Relaxed structures: Ca2Pt7CuP3

One point defect at a time was put into Ca2Pt7CuP3: P vacancy (5-fold site); Pt vacancy (site 2 of 4); H interstitial. The perfect cell has 26 atoms. Its lattice was held, and the atoms relaxed.

Ca2Pt7CuP3 (I-4m2), relaxed in r2SCAN:
{"group": "I-4m2", "cell": {"a": 4.036, "c": 26.448}, "sites": [["Ca", "4e", 0, 0, 0.336], ["Cu", "2b", 0, 0, 0.5], ["P", "2d", 0, 0.5, 0.75], ["P", "4e", 0, 0, 0.1209], ["Pt", "2a", 0, 0, 0], ["Pt", "4e", 0, 0, 0.207], ["Pt", "4f", 0, 0.5, 0.0729], ["Pt", "4f", 0, 0.5, 0.5719]]}

Ca2Pt7CuP3 (I-4m2), relaxed in PBEsol:
{"group": "I-4m2", "cell": {"a": 4.01, "c": 26.328}, "sites": [["Ca", "4e", 0, 0, 0.3362], ["Cu", "2b", 0, 0, 0.5], ["P", "2d", 0, 0.5, 0.75], ["P", "4e", 0, 0, 0.1212], ["Pt", "2a", 0, 0, 0], ["Pt", "4e", 0, 0, 0.2075], ["Pt", "4f", 0, 0.5, 0.0727], ["Pt", "4f", 0, 0.5, 0.5719]]}

A neutral P vacancy (5-fold site) in Ca2Pt7CuP3 (I-4m2), 26-atom cell, relaxed in r2SCAN (doubtful: the cell's symmetry or starting geometry may have kept it from a lower structure):
25
Lattice="-4.0362 4.0362 0 -4.0362 -4.0362 0 2.0181 2.0181 13.224" pbc="T T T"
Cu -2.018 -2.018 0.116
Pt -4.036 0 0.098
Pt 0 0 0.116
Cu -2.018 2.018 0.125
Pt -4.035 -2.057 2.038
Pt -4.037 2.057 2.038
Pt -6.13 0 2.088
Pt -1.942 0 2.088
P -4.036 0 3.18
Ca -2.018 -2.018 4.345
Ca -2.018 2.018 4.344
Pt 0 0 4.598
Pt -4.036 0 5.561
P -1.796 0.001 6.432
P -2.24 4.035 6.432
Pt -2.018 -2.018 7.686
Pt -2.018 2.018 7.696
Ca -4.036 0 8.858
Ca 0 0 8.919
P -2.018 -2.018 10.038
P -2.018 2.018 10.027
Pt -4.033 2.009 11.341
Pt -0.004 2.027 11.341
Pt -2.02 0.009 11.376
Pt -2.016 4.027 11.376

A neutral P vacancy (5-fold site) in Ca2Pt7CuP3 (I-4m2), 26-atom cell, relaxed in PBEsol (doubtful: the cell's symmetry or starting geometry may have kept it from a lower structure):
25
Lattice="-4.0095 4.0095 0 -4.0095 -4.0095 0 2.0048 2.0048 13.1642" pbc="T T T"
Cu -2.005 -2.005 0.124
Pt -4.01 0 0.116
Pt 0 0 0.118
Cu -2.005 2.005 0.134
Pt -4.008 -2.043 2.041
Pt -4.011 2.043 2.041
Pt -6.089 0 2.089
Pt -1.93 0 2.089
P -4.01 0 3.206
Ca -2.005 -2.005 4.335
Ca -2.005 2.005 4.334
Pt 0 0 4.466
Pt -4.01 0 5.58
P -1.732 0.001 6.374
P -2.278 4.008 6.374
Pt -2.005 -2.005 7.62
Pt -2.005 2.005 7.628
Ca -4.01 0 8.83
Ca 0 0 8.897
P -2.005 -2.005 9.981
P -2.005 2.005 9.97
Pt -2.007 0.009 11.332
Pt -4.006 1.997 11.303
Pt -0.003 2.012 11.303
Pt -2.003 4 11.332

A neutral Pt vacancy (site 2 of 4) in Ca2Pt7CuP3 (I-4m2), 26-atom cell, relaxed in r2SCAN:
25
Lattice="-4.0362 4.0362 0 -4.0362 -4.0362 0 2.0181 2.0181 13.224" pbc="T T T"
Pt -4.036 0 0.003
Pt 0 0 0.007
Pt -4.038 -2.01 1.934
Pt -6.052 0.003 1.924
Pt -2.02 -0.003 1.924
Pt -4.034 2.01 1.934
P -4.036 0 3.184
P 0 0 3.185
Ca -2.018 -2.018 4.375
Ca -2.018 2.018 4.376
Pt -4.036 0 5.465
P -6.037 0 6.629
P -2.035 0 6.629
Pt -2.018 -2.018 7.727
Pt -2.018 2.018 7.726
Ca -4.036 0 8.877
Ca 0 0 8.868
P -2.018 -2.018 10.014
P -2.018 2.018 10.012
Pt -2.017 0 11.315
Pt -4.038 2.014 11.281
Pt 0.002 2.023 11.281
Pt -2.019 4.036 11.315
Cu -4.036 0 13.22
Cu 0 0 13.217

A neutral Pt vacancy (site 2 of 4) in Ca2Pt7CuP3 (I-4m2), 26-atom cell, relaxed in PBEsol:
25
Lattice="-4.0095 4.0095 0 -4.0095 -4.0095 0 2.0048 2.0048 13.1642" pbc="T T T"
Pt -4.01 0 0.006
Pt 0 0 0.009
Cu -2.005 2.005 0.001
Pt -4.011 -1.999 1.926
Pt -6.013 0.003 1.918
Pt -2.006 -0.003 1.918
Pt -4.008 1.999 1.926
P -4.01 0 3.186
P 0 0 3.199
Ca -2.005 -2.005 4.35
Ca -2.005 2.005 4.35
Pt -4.01 0 5.467
P -1.983 0 6.573
P -2.026 4.009 6.573
Pt -2.005 -2.005 7.674
Pt -2.005 2.005 7.674
Ca -4.01 0 8.828
Ca 0 0 8.843
P -2.005 -2.005 9.958
P -2.005 2.005 9.957
Pt -4.011 1.999 11.237
Pt 0.001 2.011 11.237
Pt -2.005 0 11.266
Pt -2.005 4.009 11.266
Cu 0 0 13.159

A neutral H interstitial in Ca2Pt7CuP3 (I-4m2), 26-atom cell, relaxed in r2SCAN:
27
Lattice="-4.0362 4.0362 0 -4.0362 -4.0362 0 2.0181 2.0181 13.224" pbc="T T T"
Pt -4.032 -2.004 1.897
Pt -6.05 0.014 1.872
Pt -2.013 0.014 1.894
Pt -4.032 2.032 1.914
P -4.036 0.001 3.167
P 0.009 0.027 3.167
Ca -6.025 2.032 4.311
Ca -2.038 2.032 4.311
Pt -4.032 -0.051 5.438
Pt 0.005 0.078 5.438
P -6.05 0.014 6.568
P -2.013 0.014 6.567
Pt -5.857 2.032 7.708
H -4.032 2.032 7.747
Pt -2.206 2.032 7.708
Ca -4.032 -0.081 8.898
Ca 0.005 0.109 8.898
P -6.011 2.033 10.021
P -2.053 2.031 10.021
Pt -2.013 0.014 11.305
Pt -4.032 2.032 11.314
Pt 0.005 2.032 11.26
Pt -2.013 4.05 11.3
Pt -2.031 -2.01 13.205
Cu -4.032 0.009 13.209
Cu 0.005 0.019 13.209
Pt -1.996 2.038 13.205

A neutral H interstitial in Ca2Pt7CuP3 (I-4m2), 26-atom cell, relaxed in PBEsol:
27
Lattice="-4.0095 4.0095 0 -4.0095 -4.0095 0 2.0048 2.0048 13.1642" pbc="T T T"
Pt -4.005 -1.991 1.881
Pt -6.01 0.014 1.862
Pt -2 0.014 1.883
Pt -4.005 2.019 1.902
P -4.009 -0.001 3.161
P 0.009 0.029 3.161
Ca -5.979 2.019 4.287
Ca -2.031 2.018 4.287
Pt -4.005 -0.061 5.427
Pt 0.005 0.089 5.427
P -6.01 0.014 6.54
P -2 0.014 6.539
Pt -5.829 2.019 7.664
H -4.005 2.019 7.689
Pt -2.181 2.019 7.664
Ca -4.005 -0.076 8.864
Ca 0.005 0.104 8.864
P -5.974 2.02 9.967
P -2.036 2.017 9.967
Pt 0.005 2.019 11.217
Pt -2 0.014 11.258
Pt -4.005 2.019 11.265
Pt -2 4.023 11.252
Cu -4.006 0.01 13.149
Cu 0.005 0.017 13.149
Pt -1.984 2.025 13.146
Pt 1.993 2.012 13.146
